Relaxed structures from a DFT study of K on C's site in SiC (P63mc)

They can include metastable forms and reference structures, such as a clean host or a free molecule. Learned potentials proposed many of the starting structures, and made any amorphous part.

A periodic cell (C47KSi48, charge +5), relaxed in r2SCAN:
96
Lattice="0 0 10.0772 9.2335 5.3309 0 0 10.6619 0" pbc="T T T"
Si 0 5.338 0.002
Si 3.085 5.348 0.011
Si 6.147 5.327 0.002
Si 1.55 7.982 0.01
Si 4.598 7.995 0.01
Si 3.086 10.659 0.002
Si 6.148 10.678 0.01
Si 4.636 13.327 0.01
Si 7.684 13.313 0.01
Si 9.231 7.106 1.812
C 1.554 2.674 1.858
C 4.617 2.668 1.892
C -0.001 5.326 1.9
C 3.081 5.33 1.893
C 6.158 5.332 1.9
C 1.536 7.994 1.893
C 4.614 8 1.893
C 7.676 8.004 1.86
C 3.074 10.665 1.901
C 6.151 10.661 1.893
C 7.697 13.324 1.893
C 9.232 15.973 1.861
Si 4.616 4.442 2.511
Si 1.543 4.457 2.491
Si 3.076 7.107 2.498
Si 6.135 7.103 2.493
Si 1.549 9.76 2.493
Si 4.614 9.773 2.512
Si 7.687 9.788 2.492
Si 3.093 12.436 2.493
Si 6.154 12.438 2.498
Si 9.232 12.436 2.511
Si 7.68 15.09 2.493
K 0.007 1.78 4.363
C 1.547 4.457 4.406
C 4.631 4.452 4.414
C 3.075 7.109 4.393
C 6.136 7.107 4.407
C 1.546 9.759 4.407
C 4.6 9.783 4.413
C 7.686 9.787 4.405
C 3.094 12.44 4.407
C 6.156 12.439 4.393
C 9.232 12.419 4.413
C 7.684 15.088 4.407
Si 3.133 5.383 5.048
Si 1.554 7.925 5.05
Si 4.542 8.019 5.048
Si 6.101 10.714 5.049
Si 4.689 13.349 5.048
Si 7.678 13.253 5.05
Si 0 5.333 5.07
Si 6.153 5.329 5.07
Si 3.08 10.661 5.07
Si 2.087 2.983 5.273
Si 7.15 8.309 5.27
Si 9.231 15.361 5.272
C 0 5.336 6.932
C 3.087 5.339 6.929
C 6.151 5.328 6.932
C 1.542 7.984 6.93
C 4.605 8 6.928
C 3.083 10.659 6.932
C 6.147 10.669 6.928
C 4.628 13.332 6.928
C 7.692 13.315 6.929
C 1.545 2.669 6.954
C 7.689 8 6.953
C 0.001 10.654 6.954
Si 0.001 3.59 7.558
Si 3.144 3.592 7.615
Si 1.544 6.21 7.579
Si 4.623 6.228 7.578
Si 7.665 6.202 7.558
Si 0.001 8.81 7.614
Si 3.069 8.886 7.578
Si 6.092 8.922 7.614
Si 1.571 11.533 7.558
Si 7.691 11.541 7.579
Si 4.613 11.56 7.577
Si 6.166 14.216 7.578
C 0.001 3.555 9.438
C 7.693 6.218 9.438
C 1.542 11.55 9.439
C 3.108 3.572 9.467
C 1.543 6.214 9.462
C 4.621 6.226 9.461
C 0.001 8.852 9.466
C 3.071 8.887 9.461
C 6.127 8.902 9.467
C 7.693 11.544 9.462
C 4.615 11.558 9.461
C 6.165 14.217 9.461
Si 1.576 2.687 9.993
Si 7.658 8.017 9.993
Si 0 10.62 9.994

A periodic cell (C47KSi48, charge +4, atomic moments summing to 0.4 μB), relaxed in r2SCAN:
96
Lattice="0 0 10.0772 9.2335 5.3309 0 0 10.6619 0" pbc="T T T"
Si 3.089 5.344 0.004
Si 1.549 7.981 0.004
Si 4.603 7.996 0.004
Si 6.149 10.675 0.003
Si 4.636 13.326 0.004
Si 7.689 13.312 0.004
Si 0.002 1.776 1.848
C 1.557 2.674 1.858
C 0.003 5.325 1.887
C 3.084 5.331 1.887
C 6.161 5.332 1.886
C 1.54 7.992 1.887
C 4.616 7.998 1.887
C 7.681 8.004 1.86
C 0.001 10.642 1.86
C 3.076 10.664 1.887
C 6.154 10.661 1.887
C 4.622 13.329 1.887
C 7.697 13.323 1.887
Si 4.62 4.442 2.506
Si 1.545 4.46 2.491
Si 0.001 7.104 2.506
Si 3.079 7.107 2.503
Si 6.138 7.099 2.492
Si 1.554 9.759 2.491
Si 4.615 9.773 2.507
Si 7.692 9.791 2.492
Si 3.097 12.432 2.491
Si 6.157 12.436 2.503
Si 7.681 15.09 2.492
C 1.548 4.465 4.397
C 4.638 4.452 4.404
C 0.002 7.084 4.404
C 3.079 7.108 4.397
C 6.134 7.097 4.396
K 9.222 7.099 4.44
C 1.562 9.755 4.394
C 4.598 9.784 4.405
C 7.693 9.799 4.394
C 3.104 12.432 4.397
C 6.157 12.436 4.397
C 7.677 15.087 4.396
Si 3.133 5.375 5.044
Si 1.554 7.932 5.045
Si 4.557 8.018 5.046
Si 6.11 10.703 5.045
Si 4.683 13.349 5.044
Si 7.686 13.261 5.046
Si 0.001 5.329 5.058
Si 6.158 5.33 5.058
Si 3.079 10.66 5.058
Si 2.123 3 5.274
Si 7.099 8.341 5.278
Si 0.003 9.972 5.278
C 0.003 5.332 6.925
C 3.09 5.342 6.926
C 6.155 5.328 6.925
C 1.548 7.979 6.927
C 4.6 7.997 6.929
C 3.081 10.66 6.925
C 6.147 10.675 6.927
C 4.634 13.328 6.926
C 7.689 13.31 6.928
C 1.547 2.668 6.952
C 7.69 7.998 6.953
C 0.001 10.654 6.953
Si 0.003 3.579 7.549
Si 1.563 11.536 7.549
Si 3.139 3.587 7.596
Si 1.547 6.208 7.572
Si 4.625 6.228 7.571
Si 7.674 6.205 7.55
Si 0.002 8.818 7.594
Si 3.07 8.884 7.572
Si 6.101 8.916 7.593
Si 7.692 11.54 7.571
Si 4.613 11.558 7.572
Si 6.17 14.214 7.57
C 0.004 3.555 9.434
C 7.694 6.217 9.434
C 1.543 11.549 9.434
C 3.11 3.57 9.458
C 1.546 6.211 9.456
C 4.623 6.226 9.456
C 0.003 8.851 9.457
C 3.072 8.885 9.456
C 6.13 8.901 9.457
C 7.694 11.542 9.456
C 4.615 11.557 9.456
C 6.167 14.214 9.455
Si 1.576 2.684 9.99
Si 7.662 8.015 9.989
Si 0.001 10.621 9.989
Si 0.003 5.338 10.071
Si 6.15 5.325 10.07
Si 3.086 10.658 10.071

A periodic cell (C47KSi48, charge +1, atomic moments summing to 1 μB), relaxed in r2SCAN:
96
Lattice="0 0 10.0772 9.2335 5.3309 0 0 10.6619 0" pbc="T T T"
Si 0.044 1.788 1.675
C 1.616 2.696 1.861
C 0.026 5.322 1.875
C 3.107 5.338 1.882
C 6.177 5.33 1.877
C 1.563 7.992 1.878
C 4.633 8.003 1.877
C 7.68 8.014 1.851
C 0.022 10.618 1.853
C 3.096 10.669 1.874
C 6.176 10.664 1.879
C 4.649 13.327 1.882
C 7.72 13.317 1.878
Si 4.638 4.44 2.51
Si 1.57 4.454 2.507
Si 0.025 7.097 2.502
Si 3.1 7.109 2.51
Si 6.157 7.107 2.492
Si 1.568 9.765 2.493
Si 4.632 9.779 2.503
Si 7.713 9.779 2.493
Si 3.115 12.44 2.508
Si 6.18 12.437 2.51
Si 7.707 15.086 2.492
K 8.865 6.884 4.191
C 4.644 4.444 4.403
C 1.587 4.492 4.399
C 0.026 7.077 4.391
C 3.107 7.112 4.402
C 6.141 7.089 4.398
C 1.602 9.751 4.385
C 4.615 9.79 4.392
C 7.717 9.816 4.385
C 3.155 12.438 4.4
C 6.186 12.442 4.402
C 7.687 15.08 4.398
Si 0.03 5.323 5.036
Si 6.165 5.321 5.045
Si 3.13 5.356 5.035
Si 1.571 7.947 5.04
Si 4.597 8.025 5.049
Si 3.099 10.673 5.035
Si 6.139 10.695 5.041
Si 4.676 13.339 5.035
Si 7.723 13.274 5.049
Si 1.815 2.813 5.143
Si 7.072 8.38 5.308
Si 0.036 9.914 5.308
C 0.022 5.329 6.913
C 3.108 5.331 6.917
C 6.17 5.324 6.917
C 1.58 7.973 6.927
C 4.611 7.991 6.934
C 3.098 10.661 6.912
C 6.166 10.687 6.929
C 4.643 13.333 6.917
C 7.7 13.304 6.935
C 1.596 2.685 6.971
C 7.718 7.988 6.965
C 0.017 10.666 6.966
Si 0.035 3.563 7.539
Si 7.697 6.207 7.547
Si 1.576 11.556 7.539
Si 3.136 3.574 7.572
Si 1.573 6.204 7.559
Si 4.632 6.224 7.558
Si 0.022 8.829 7.56
Si 3.092 8.883 7.563
Si 6.13 8.909 7.561
Si 7.711 11.542 7.564
Si 4.632 11.566 7.558
Si 6.18 14.204 7.559
C 0.025 3.574 9.416
C 3.131 3.571 9.448
C 1.567 6.213 9.448
C 4.64 6.226 9.448
C 7.694 6.204 9.42
C 0.026 8.857 9.437
C 6.156 8.9 9.437
C 1.581 11.542 9.417
C 4.638 11.557 9.448
C 6.185 14.21 9.448
C 3.095 8.888 9.452
C 7.717 11.543 9.452
Si 1.583 2.677 10.008
Si 7.702 8.003 10.006
Si 0.021 10.643 10.006
Si 0.026 5.333 10.062
Si 3.107 5.336 10.075
Si 6.169 5.324 10.062
Si 1.564 7.988 10.069
Si 4.632 8.001 10.068
Si 3.105 10.662 10.062
Si 6.172 10.666 10.07
Si 4.647 13.329 10.075
Si 7.718 13.318 10.068

A periodic cell (C47KSi48, atomic moments summing to 1.5 μB), relaxed in r2SCAN:
96
Lattice="0 0 10.0772 9.2335 5.3309 0 0 10.6619 0" pbc="T T T"
Si 0.029 5.327 0.013
Si 3.11 5.333 0.029
Si 6.173 5.321 0.014
Si 1.563 7.985 0.019
Si 4.637 8 0.019
Si 3.106 10.659 0.015
Si 6.175 10.659 0.02
Si 4.651 13.325 0.029
Si 7.724 13.314 0.018
Si 0.042 1.782 1.708
C 1.618 2.692 1.893
C 0.03 5.316 1.896
C 3.109 5.335 1.913
C 6.179 5.324 1.902
C 1.565 7.988 1.906
C 4.635 8 1.905
C 7.679 8.011 1.874
C 0.023 10.612 1.875
C 3.097 10.668 1.898
C 6.178 10.659 1.906
C 4.652 13.324 1.912
C 7.722 13.311 1.905
Si 4.641 4.437 2.542
Si 1.572 4.452 2.539
Si 0.028 7.09 2.533
Si 6.158 7.101 2.525
Si 1.57 9.765 2.525
Si 4.633 9.778 2.534
Si 7.719 9.775 2.524
Si 3.119 12.435 2.541
Si 7.708 15.081 2.524
Si 3.102 7.11 2.551
Si 6.184 12.43 2.551
K 8.857 6.872 4.24
C 4.644 4.439 4.434
C 1.596 4.488 4.43
C 0.031 7.062 4.412
C 3.103 7.118 4.439
C 6.135 7.079 4.416
C 1.605 9.763 4.401
C 4.609 9.794 4.413
C 7.736 9.806 4.401
C 3.162 12.436 4.431
C 6.194 12.425 4.439
C 7.676 15.071 4.416
Si 0.033 5.315 5.057
Si 6.168 5.319 5.067
Si 3.133 5.361 5.063
Si 1.551 7.962 5.078
Si 4.614 8.03 5.083
Si 3.098 10.669 5.058
Si 6.149 10.66 5.079
Si 4.687 13.33 5.063
Si 7.74 13.277 5.082
Si 1.821 2.809 5.173
Si 7.039 8.396 5.35
Si 0.036 9.866 5.349
C 0.024 5.325 6.941
C 3.11 5.325 6.947
C 6.175 5.322 6.945
C 3.101 10.656 6.942
C 4.646 13.33 6.947
C 1.602 2.683 7.003
C 1.589 7.96 6.969
C 4.605 7.981 6.972
C 7.732 7.983 7
C 0.025 10.671 7
C 6.166 10.695 6.97
C 7.693 13.296 6.971
Si 0.037 3.555 7.564
Si 3.139 3.57 7.597
Si 1.577 6.2 7.589
Si 4.634 6.221 7.587
Si 7.71 6.208 7.57
Si 0.025 8.828 7.56
Si 3.094 8.872 7.594
Si 6.136 8.905 7.559
Si 7.709 11.541 7.594
Si 1.575 11.552 7.565
Si 4.637 11.564 7.589
Si 6.184 14.199 7.588
C 0.03 3.569 9.444
C 7.697 6.2 9.447
C 1.584 11.538 9.446
C 3.133 3.567 9.478
C 1.571 6.206 9.48
C 4.643 6.221 9.479
C 0.028 8.849 9.457
C 3.097 8.885 9.483
C 6.156 8.897 9.457
C 7.72 11.538 9.483
C 4.638 11.554 9.48
C 6.186 14.208 9.479
Si 1.584 2.671 10.039
Si 7.7 8.001 10.027
Si 0.023 10.634 10.029

A periodic cell (C47KSi48, charge -2, atomic moments summing to 0.6 μB), relaxed in r2SCAN:
96
Lattice="0 0 10.0772 9.2335 5.3309 0 0 10.6619 0" pbc="T T T"
Si 3.077 5.322 0.001
Si 1.53 7.996 -0.001
Si 4.615 7.997 0.016
Si 6.153 10.663 0.016
Si 7.702 13.332 -0.001
Si 9.222 7.113 1.65
C 1.598 2.691 1.879
C 4.63 2.672 1.887
C 3.081 5.333 1.888
C 6.162 5.343 1.877
C 1.539 7.981 1.887
C 4.604 7.997 1.9
C 7.631 8.034 1.906
C 0.007 10.598 1.879
C 9.226 10.649 1.877
C 3.079 10.659 1.881
C 6.148 10.673 1.9
C 7.695 13.323 1.888
Si 1.54 4.439 2.512
Si 4.625 4.452 2.513
Si 3.07 7.099 2.54
Si 6.139 7.115 2.527
Si 1.546 9.75 2.511
Si 4.614 9.773 2.524
Si 7.678 9.783 2.528
Si 3.099 12.441 2.511
Si 6.158 12.449 2.541
Si 9.229 12.425 2.513
Si 7.694 15.102 2.51
K 0.409 1.541 4.214
C 1.504 4.469 4.378
C 4.654 4.473 4.381
C 7.649 4.458 4.379
C 3.061 7.092 4.429
C 6.091 7.111 4.42
C 1.597 9.746 4.39
C 4.619 9.773 4.416
C 7.66 9.83 4.42
C 3.126 12.396 4.388
C 9.226 12.393 4.383
C 6.161 12.464 4.429
Si 6.155 5.34 5.033
Si 4.564 7.999 5.048
Si 3.093 10.651 5.041
Si 6.129 10.71 5.048
Si 9.227 10.657 5.033
Si 4.616 2.718 5.08
Si 3.108 5.296 5.076
Si 1.499 7.968 5.077
Si 7.737 13.321 5.077
Si 7.432 8.149 5.155
Si 2.238 3.07 5.337
Si 9.228 15.191 5.338
C 0.003 5.337 6.916
C 6.151 5.325 6.917
C 4.615 8.007 6.935
C 3.081 10.658 6.921
C 6.146 10.659 6.935
C 1.51 2.654 6.983
C 3.094 5.376 6.969
C 9.226 5.366 6.987
C 1.576 7.965 6.968
C 7.652 8.02 6.984
C 4.663 13.308 6.972
C 7.664 13.291 6.968
Si 3.115 3.574 7.521
Si 0 8.843 7.519
Si 9.226 8.899 7.548
Si 1.557 6.216 7.585
Si 4.62 6.237 7.574
Si 7.676 6.221 7.55
Si 3.079 8.876 7.575
Si 6.121 8.904 7.594
Si 1.546 11.549 7.556
Si 7.683 11.541 7.573
Si 4.625 11.553 7.575
Si 6.169 14.201 7.584
C 3.092 3.562 9.441
C 7.653 6.2 9.409
C 0.003 8.868 9.439
C 9.23 8.928 9.41
C 1.579 11.528 9.419
C 6.16 3.561 9.471
C 1.536 6.213 9.471
C 4.619 6.228 9.465
C 3.081 8.881 9.466
C 6.142 8.895 9.469
C 4.62 11.549 9.466
C 7.688 11.546 9.464
Si 1.518 2.653 10.039
Si 9.232 5.357 10.038
Si 4.612 2.672 10.076
Si 6.153 5.336 10.072
Si 7.731 7.974 10.059
Si 3.084 10.657 10.072
Si 9.228 10.662 10.071

A periodic cell (C47KSi48, charge -2, atomic moments summing to 0.5 μB), relaxed in r2SCAN:
96
Lattice="0 0 10.0772 9.2335 5.3309 0 0 10.6619 0" pbc="T T T"
Si 3.087 5.328 0.001
Si 4.624 13.33 0.002
Si 0.032 1.789 1.604
C 1.616 2.705 1.876
C 0.01 5.316 1.863
C 3.089 5.344 1.884
C 6.158 5.329 1.872
C 1.545 7.992 1.872
C 4.606 8.007 1.873
C 7.644 8.019 1.856
C 0.001 10.599 1.853
C 3.078 10.674 1.865
C 6.158 10.665 1.876
C 4.639 13.325 1.886
C 7.704 13.309 1.868
Si 3.094 1.787 2.531
Si 1.556 4.445 2.528
Si 4.617 4.44 2.512
Si 0.01 7.09 2.5
Si 3.078 7.113 2.523
Si 6.131 7.116 2.493
Si 1.543 9.771 2.496
Si 4.612 9.784 2.502
Si 7.696 9.769 2.495
Si 6.168 12.434 2.522
Si 7.693 15.075 2.491
K 8.68 6.766 4.072
C 4.619 4.442 4.401
C 1.589 4.498 4.406
C 0.013 7.061 4.375
C 3.075 7.125 4.412
C 6.09 7.088 4.395
C 1.591 9.77 4.369
C 4.597 9.797 4.383
C 7.714 9.817 4.373
C 6.186 12.437 4.412
C 3.158 12.451 4.409
C 7.644 15.061 4.389
Si 0.034 5.311 5.014
Si 6.137 5.315 5.033
Si 3.098 5.351 5.031
Si 3.08 10.694 5.014
Si 6.134 10.674 5.042
Si 4.651 13.331 5.032
Si 1.612 2.704 5.083
Si 1.518 7.978 5.051
Si 4.582 8.034 5.051
Si 7.737 13.289 5.061
Si 7.055 8.385 5.311
Si 0.018 9.872 5.325
C 4.631 2.673 6.919
C 0.008 5.333 6.898
C 3.098 5.33 6.918
C 6.153 5.325 6.908
C 1.578 7.963 6.944
C 4.595 7.991 6.941
C 3.086 10.66 6.899
C 6.151 10.692 6.936
C 0.005 0.027 6.971
C 1.606 2.701 6.984
C 7.712 7.991 6.972
C 7.671 13.295 6.951
Si 1.562 0.914 7.525
Si 0.039 3.559 7.524
Si 7.69 6.212 7.534
Si 0.008 8.843 7.518
Si 6.127 8.907 7.547
Si 3.113 3.569 7.569
Si 1.563 6.202 7.556
Si 4.614 6.226 7.555
Si 3.079 8.882 7.562
Si 7.696 11.541 7.563
Si 4.617 11.568 7.553
Si 6.164 14.202 7.558
C 0.015 3.601 9.39
C 1.553 6.217 9.45
C 4.62 6.227 9.448
C 7.658 6.193 9.392
C 0.012 8.873 9.42
C 6.156 8.893 9.437
C 1.592 11.53 9.393
C 4.628 11.557 9.447
C 3.111 3.567 9.455
C 3.084 8.889 9.451
C 7.705 11.546 9.452
C 6.166 14.211 9.451
Si 0.008 0.034 10.019
Si 1.527 2.653 10.031
Si 7.74 7.975 10.024
Si 0.013 5.329 10.055
Si 6.155 5.328 10.056
Si 1.539 8 10.062
Si 4.627 8.006 10.064
Si 3.09 10.667 10.057
Si 6.164 10.657 10.067
Si 7.714 13.327 10.058

A periodic cell (C47KSi48, charge -3), relaxed in r2SCAN:
96
Lattice="0 0 10.0772 9.2335 5.3309 0 0 10.6619 0" pbc="T T T"
Si 3.081 5.314 0
Si 4.62 7.995 0.021
Si 6.155 10.655 0.021
Si 7.71 13.329 -0.001
Si 9.218 7.112 1.623
C 1.606 2.681 1.866
C 3.085 5.327 1.887
C 6.167 5.34 1.877
C 1.543 7.971 1.883
C 4.606 7.989 1.905
C 7.634 8.03 1.895
C 0.016 10.593 1.865
C 9.23 10.641 1.874
C 3.088 10.652 1.879
C 6.154 10.672 1.903
C 4.638 13.331 1.884
C 7.7 13.32 1.887
Si 1.542 4.428 2.51
Si 4.633 4.449 2.517
Si 6.149 7.112 2.548
Si 1.554 9.738 2.509
Si 4.624 9.765 2.529
Si 7.683 9.773 2.547
Si 3.111 12.436 2.51
Si 9.232 12.416 2.516
Si 7.703 15.103 2.511
Si 3.074 7.093 2.55
Si 6.165 12.445 2.55
K 0.566 1.443 4.113
C 7.658 4.448 4.377
C 1.512 4.465 4.373
C 4.664 4.472 4.382
C 3.054 7.086 4.437
C 6.079 7.118 4.426
C 1.611 9.721 4.391
C 4.626 9.765 4.418
C 7.645 9.83 4.423
C 3.155 12.395 4.392
C 9.228 12.379 4.382
C 6.163 12.467 4.436
Si 6.17 5.358 5.024
Si 4.582 7.989 5.046
Si 3.107 10.641 5.038
Si 9.213 10.631 5.021
Si 6.145 10.692 5.045
Si 4.626 2.721 5.083
Si 3.112 5.289 5.074
Si 1.494 7.956 5.082
Si 7.62 8.038 5.099
Si 7.745 13.316 5.075
Si 2.243 3.067 5.337
Si 0.002 9.845 5.341
C 0.005 5.328 6.911
C 6.16 5.323 6.914
C 4.617 8.004 6.936
C 3.09 10.65 6.921
C 6.146 10.655 6.935
C 1.517 2.648 6.985
C 3.1 5.373 6.969
C 9.232 5.359 6.985
C 1.583 7.952 6.973
C 7.635 8.03 7
C 4.672 13.305 6.976
C 7.665 13.281 6.969
Si 3.119 3.57 7.507
Si 7.686 6.24 7.536
Si 0.004 8.835 7.502
Si 9.213 8.88 7.534
Si 1.55 11.543 7.544
Si 1.557 6.203 7.583
Si 4.63 6.237 7.571
Si 3.085 8.866 7.575
Si 6.131 8.897 7.585
Si 4.633 11.549 7.575
Si 7.684 11.529 7.571
Si 6.177 14.202 7.582
C 0 3.596 9.403
C 3.092 3.555 9.432
C 7.654 6.195 9.402
C 0.005 8.867 9.429
C 1.589 11.519 9.409
C 1.54 6.206 9.472
C 4.621 6.224 9.466
C 3.082 8.874 9.468
C 6.136 8.895 9.473
C 4.625 11.549 9.468
C 7.69 11.543 9.466
C 6.166 14.219 9.471
Si 0.003 0.026 10.029
Si 1.517 2.645 10.032
Si 7.728 7.975 10.049
Si 4.615 2.671 10.074
Si 6.158 5.334 10.072
Si 1.529 7.99 10.073
Si 3.09 10.652 10.071
Si 9.23 10.653 10.07

A periodic cell (C91KSi92, charge -1, atomic moments summing to 0.9 μB), relaxed in r2SCAN:
184
Lattice="1.5389 7.9964 10.0772 10.7724 7.9964 0 -9.2335 10.6619 0" pbc="T T T"
Si 6.152 5.336 0.002
Si -4.617 7.996 0.006
Si -1.538 7.99 0
Si 4.614 8 0
Si -3.08 10.662 0.008
Si 3.079 10.661 0.004
Si -4.63 13.33 0
Si -1.544 13.329 0.003
Si 4.623 13.33 0.001
Si 3.076 16.003 -0.001
Si -0.002 1.778 1.679
C 1.596 2.697 1.895
C 0 5.324 1.886
C 3.086 5.335 1.888
C -4.625 7.998 1.891
C -1.544 7.991 1.891
C 1.54 7.992 1.888
C 4.621 7.998 1.887
C 7.697 8 1.873
C -6.158 10.666 1.879
C -3.083 10.659 1.893
C -0.003 10.655 1.884
C 3.075 10.658 1.887
C 6.148 10.662 1.881
C 9.175 10.694 1.89
C -4.608 13.328 1.889
C -1.537 13.325 1.887
C 1.539 13.318 1.875
C 4.613 13.325 1.883
C 7.686 13.331 1.885
C -3.07 15.998 1.885
C -0.002 15.987 1.881
C 3.077 15.988 1.884
C 1.538 18.593 1.891
Si -1.55 4.448 2.507
Si 1.55 4.448 2.51
Si -3.089 7.109 2.516
Si -0.001 7.104 2.514
Si 3.083 7.111 2.515
Si 6.163 7.11 2.516
Si -4.624 9.774 2.521
Si -1.543 9.769 2.516
Si 1.536 9.77 2.514
Si 4.613 9.774 2.515
Si 7.684 9.777 2.505
Si -6.144 12.443 2.511
Si -3.072 12.437 2.52
Si 0.001 12.433 2.512
Si 3.076 12.435 2.514
Si 6.149 12.439 2.51
Si -4.605 15.109 2.512
Si -1.534 15.101 2.525
Si 1.537 15.094 2.507
Si 4.61 15.1 2.524
Si -0.005 17.76 2.513
Si 3.081 17.762 2.515
C 1.533 4.492 4.398
C -0.002 7.109 4.409
C 3.088 7.126 4.407
C 7.66 9.747 4.397
C -4.622 9.774 4.415
C -1.543 9.768 4.407
C 1.531 9.771 4.405
C 4.603 9.774 4.407
C -6.117 12.414 4.403
C -3.061 12.431 4.412
C -0.001 12.426 4.405
C 3.076 12.428 4.407
C 6.134 12.446 4.399
C 9.239 12.489 4.396
C -4.589 15.119 4.401
C -1.533 15.088 4.416
C 1.538 15.056 4.383
C 4.609 15.094 4.415
C 7.677 15.119 4.408
C -3.071 17.773 4.409
C -0.054 17.762 4.389
C 3.129 17.768 4.392
K 1.551 20.375 4.359
Si 0 5.347 5.049
Si -1.549 7.994 5.025
Si 1.54 7.998 5.031
Si 4.627 8.001 5.028
Si -3.08 10.655 5.034
Si -0.007 10.656 5.029
Si 3.067 10.658 5.031
Si -1.529 13.321 5.035
Si 1.537 13.311 5.023
Si 4.603 13.328 5.034
Si 7.654 13.355 5.05
Si -6.115 16.023 5.05
Si -3.054 15.996 5.036
Si 6.136 15.995 5.036
Si -1.543 18.65 5.05
Si 6.117 10.678 5.05
Si -4.572 13.345 5.054
Si 0.031 15.967 5.07
Si 3.043 15.97 5.071
Si 4.623 18.651 5.052
Si 8.617 11.02 5.299
Si -7.069 13.692 5.304
Si 1.537 17.872 5.333
C 1.538 7.997 6.912
C -3.082 10.653 6.918
C -0.006 10.659 6.911
C 3.071 10.659 6.913
C 6.133 10.652 6.94
C -4.586 13.319 6.947
C -1.537 13.314 6.921
C 1.54 13.33 6.907
C 4.619 13.315 6.922
C 10.77 13.329 6.926
C 7.683 13.354 6.943
C -6.146 16.02 6.94
C -3.08 15.993 6.927
C 6.152 15.997 6.924
C 9.227 15.99 6.903
C -4.603 18.658 6.905
C -1.534 18.655 6.935
C 4.615 18.659 6.935
C -0.039 15.955 6.964
C 3.116 15.956 6.964
C 1.54 18.687 6.995
C 0.001 21.325 6.985
C 3.076 21.325 6.985
Si -0.011 8.88 7.532
Si 3.089 8.878 7.534
Si 1.533 11.558 7.533
Si 1.538 16.835 7.528
Si 7.694 16.877 7.548
Si -1.546 11.544 7.551
Si 4.604 11.545 7.562
Si 7.654 11.574 7.578
Si -3.057 14.215 7.565
Si -0.007 14.195 7.567
Si 3.087 14.197 7.567
Si 6.141 14.227 7.565
Si 9.228 14.227 7.559
Si -7.692 16.89 7.562
Si -4.608 16.894 7.561
Si -1.544 16.868 7.573
Si 4.619 16.871 7.57
Si -3.081 19.544 7.563
Si -0.003 19.542 7.579
Si 3.083 19.542 7.578
Si 6.165 19.542 7.565
Si 1.538 22.225 7.574
Si 4.658 22.237 7.576
C 3.115 8.862 9.401
C -1.543 11.547 9.433
C 4.611 11.549 9.442
C 1.535 11.587 9.402
C 9.23 14.212 9.449
C 7.686 16.881 9.443
C 10.735 16.859 9.4
C 3.077 24.877 9.44
C -3.07 14.219 9.457
C -0.001 14.208 9.459
C 3.078 14.209 9.46
C 6.149 14.22 9.457
C -4.609 16.881 9.453
C -1.541 16.884 9.464
C 1.536 16.864 9.457
C 4.615 16.883 9.461
C -3.071 19.549 9.454
C -0.003 19.545 9.464
C 3.08 19.543 9.46
C 6.155 19.547 9.455
C -1.55 22.218 9.468
C 1.537 22.212 9.456
C 4.627 22.218 9.465
Si 1.539 8.042 10.049
Si 0.034 10.637 10.044
Si 3.034 10.635 10.049
Si -1.537 13.315 10.072
Si 1.538 13.324 10.066
Si 4.613 13.317 10.076
Si 3.073 15.987 10.075
Si 9.226 15.992 10.056
Si 1.538 18.643 10.071
Si -4.61 18.658 10.062
Si 7.701 18.658 10.068
Si 3.082 21.322 10.073
Si 1.543 23.996 10.074
